Relaxed structures: Fm-3m Al(111) on Fd-3m Ca2Nb2O7(110)

11 cells of Al(111) on 1 of Ca2Nb2O7(110), with [2-31] along [1-10]; the film is strained by +4.2% and −2.3% in the plane and −0.4% along its normal. The learned potential PET-MAD placed the film on the substrate, for up to three pairs of terminations. DFT then relaxed up to 6 Å on each side of the interface, with the rest of the substrate held and the rest of the film rigid, and the same atoms of each slab alone.

The interface (Al66Ca20Nb20O70), relaxed in r2SCAN+rVV10:
176
Lattice="7.3645 0 0 0 10.415 0 0 0 46.08" pbc="T T F"
O 1.492 2.868 6.506
O 5.863 2.868 6.514
Nb 7.36 3.786 7.007
Ca 3.673 4.006 7.062
O 1.39 5.416 7.276
O 5.986 5.421 7.275
O 3.684 6.147 8.464
Ca 1.875 1.319 8.715
Ca 5.483 1.318 8.718
O 0 7.291 8.739
O 3.678 2.783 8.785
O 0.001 3.284 8.816
Nb 1.745 6.417 8.83
Nb 5.614 6.416 8.832
O 3.681 10.117 8.774
O 7.363 0.307 8.984
O 2.253 7.931 9.987
O 5.115 7.932 9.989
O 1.471 5.232 10.223
O 5.891 5.231 10.224
Nb 3.682 9.238 10.368
Ca 0.001 9.172 10.526
Nb 0 3.808 10.706
Ca 3.682 3.805 10.748
O 2.259 0.065 11.043
O 5.102 0.066 11.046
O 1.462 2.675 11.019
O 5.9 2.676 11.016
O 0 0.596 12.451
Nb 1.841 1.302 12.451
Nb 5.523 1.302 12.451
O 3.682 2.008 12.451
O 0 4.612 12.451
O 3.682 5.207 12.451
Ca 1.841 6.509 12.451
Ca 5.523 6.509 12.451
O 0 7.811 12.451
O 3.682 8.407 12.451
O 2.262 0 13.87
O 5.102 0 13.87
O 1.42 2.604 13.87
O 5.945 2.604 13.87
Nb 0 3.906 14.292
Ca 3.682 3.906 14.292
Ca 0 9.113 14.292
Nb 3.682 9.113 14.292
O 1.42 5.207 14.713
O 5.945 5.207 14.713
O 2.262 7.811 14.713
O 5.102 7.811 14.713
O 0 0 16.133
Ca 1.841 1.302 16.133
Ca 5.523 1.302 16.133
O 3.682 2.604 16.133
O 0 3.2 16.133
O 3.682 5.803 16.133
Nb 1.841 6.509 16.133
Nb 5.523 6.509 16.133
O 0 7.215 16.133
O 3.682 9.819 16.133
O 1.42 5.207 17.553
O 5.945 5.207 17.553
O 2.262 7.811 17.553
O 5.102 7.811 17.553
Nb 0 3.906 17.974
Ca 3.682 3.906 17.974
Ca 0 9.113 17.974
Nb 3.682 9.113 17.974
O 2.262 0 18.395
O 5.102 0 18.395
O 1.42 2.604 18.395
O 5.945 2.604 18.395
O 0.011 0.636 19.805
Nb 5.548 1.233 19.785
Nb 1.905 1.261 19.778
O 3.69 2.053 19.789
O 7.357 4.653 19.831
O 3.677 5.266 19.779
Ca 1.881 6.641 19.764
Ca 5.469 6.645 19.773
O 7.358 7.868 19.845
O 3.672 8.482 19.808
O 2.266 0.079 21.238
O 5.098 0.053 21.219
O 1.45 2.656 21.236
O 5.911 2.651 21.235
Ca 3.694 3.824 21.463
Nb 7.363 3.79 21.57
Ca 7.352 9.188 21.758
Nb 3.681 9.253 21.939
O 5.841 5.244 22.028
O 1.494 5.264 22.016
O 5.101 7.92 22.208
O 2.209 7.967 22.226
O 0.003 0.323 23.272
Nb 5.581 6.424 23.404
Nb 1.732 6.453 23.386
Ca 1.87 1.35 23.468
O 3.664 2.843 23.472
O 7.362 3.353 23.485
O 3.691 10.115 23.525
Ca 5.516 1.376 23.564
O 7.324 7.269 23.566
O 3.656 6.26 23.819
O 5.89 5.242 24.883
O 1.385 5.338 24.879
Ca 3.586 4.18 25.136
Nb 7.34 3.871 25.362
O 6.036 2.48 25.744
O 1.546 2.935 25.945
Al 6.02 2.02 27.515
Al 1.515 2.932 27.786
Al 0.715 0.123 27.994
Al 4.791 6.784 28.023
Al 0.093 7.72 28.008
Al 2.747 8.648 28.001
Al 5.442 9.584 27.962
Al 3.438 1 28.061
Al 6.829 4.883 28.07
Al 2.134 5.846 28.07
Al 4.107 3.956 28.233
Al 0.356 1.751 30.241
Al 5.077 0.801 30.287
Al 5.74 3.595 30.329
Al 1.039 4.54 30.292
Al 6.408 6.479 30.321
Al 1.714 7.436 30.334
Al 4.388 8.368 30.312
Al 7.053 9.321 30.296
Al 2.357 10.247 30.325
Al 3.016 2.65 30.351
Al 3.713 5.553 30.366
Al 6.667 0.469 32.581
Al 1.98 1.416 32.581
Al 4.658 2.363 32.581
Al 7.336 3.31 32.581
Al 2.65 4.257 32.581
Al 5.327 5.204 32.581
Al 0.641 6.15 32.581
Al 3.319 7.097 32.581
Al 5.997 8.044 32.581
Al 1.311 8.991 32.581
Al 3.989 9.938 32.581
Al 0.864 0.154 34.868
Al 3.542 1.101 34.868
Al 6.22 2.047 34.868
Al 1.534 2.994 34.868
Al 4.212 3.941 34.868
Al 6.89 4.888 34.868
Al 2.203 5.835 34.868
Al 4.881 6.782 34.868
Al 0.195 7.728 34.868
Al 2.873 8.675 34.868
Al 5.551 9.622 34.868
Al 5.148 0.8 37.147
Al 0.462 1.747 37.147
Al 3.14 2.694 37.147
Al 5.817 3.64 37.147
Al 1.131 4.587 37.147
Al 3.809 5.534 37.147
Al 6.487 6.481 37.147
Al 1.801 7.428 37.147
Al 4.479 8.374 37.147
Al 7.157 9.321 37.147
Al 2.47 10.268 37.147
Al 6.733 0.496 39.454
Al 2.046 1.443 39.454
Al 4.724 2.389 39.454
Al 0.037 3.336 39.454
Al 2.716 4.283 39.454
Al 5.394 5.23 39.454
Al 0.707 6.177 39.454
Al 3.385 7.124 39.454
Al 6.063 8.07 39.454
Al 1.377 9.017 39.454
Al 4.054 9.964 39.454

The strained slab of Fm-3m Al(111) alone (Al66), relaxed in r2SCAN+rVV10:
66
Lattice="7.3645 0 0 0 10.415 0 0 0 25.6" pbc="T T F"
Al 0.75 0.123 7.07
Al 3.428 1.07 7.07
Al 6.106 2.017 7.07
Al 1.42 2.964 7.07
Al 4.098 3.911 7.07
Al 6.776 4.857 7.07
Al 2.089 5.804 7.07
Al 4.767 6.751 7.07
Al 0.081 7.698 7.07
Al 2.759 8.645 7.07
Al 5.437 9.592 7.07
Al 5.01 0.76 9.378
Al 0.323 1.707 9.378
Al 3.001 2.654 9.378
Al 5.679 3.601 9.378
Al 0.993 4.547 9.378
Al 3.671 5.494 9.378
Al 6.349 6.441 9.378
Al 1.662 7.388 9.378
Al 4.34 8.335 9.378
Al 7.018 9.281 9.378
Al 2.332 10.228 9.378
Al 6.61 0.461 11.657
Al 1.924 1.408 11.657
Al 4.602 2.354 11.657
Al 7.28 3.301 11.657
Al 2.593 4.248 11.657
Al 5.271 5.195 11.657
Al 0.585 6.142 11.657
Al 3.263 7.089 11.657
Al 5.941 8.035 11.657
Al 1.254 8.982 11.657
Al 3.932 9.929 11.657
Al 0.808 0.145 13.944
Al 3.486 1.092 13.944
Al 6.164 2.039 13.944
Al 1.478 2.986 13.944
Al 4.155 3.933 13.944
Al 6.834 4.879 13.944
Al 2.147 5.826 13.944
Al 4.825 6.773 13.944
Al 0.139 7.72 13.944
Al 2.817 8.667 13.944
Al 5.495 9.614 13.944
Al 5.092 0.791 16.223
Al 0.405 1.738 16.223
Al 3.083 2.685 16.223
Al 5.761 3.632 16.223
Al 1.075 4.579 16.223
Al 3.753 5.525 16.223
Al 6.431 6.472 16.223
Al 1.744 7.419 16.223
Al 4.422 8.366 16.223
Al 7.1 9.313 16.223
Al 2.414 10.26 16.223
Al 6.676 0.487 18.53
Al 1.99 1.434 18.53
Al 4.668 2.381 18.53
Al 7.346 3.328 18.53
Al 2.659 4.275 18.53
Al 5.337 5.221 18.53
Al 0.651 6.168 18.53
Al 3.329 7.115 18.53
Al 6.007 8.062 18.53
Al 1.32 9.009 18.53
Al 3.998 9.956 18.53
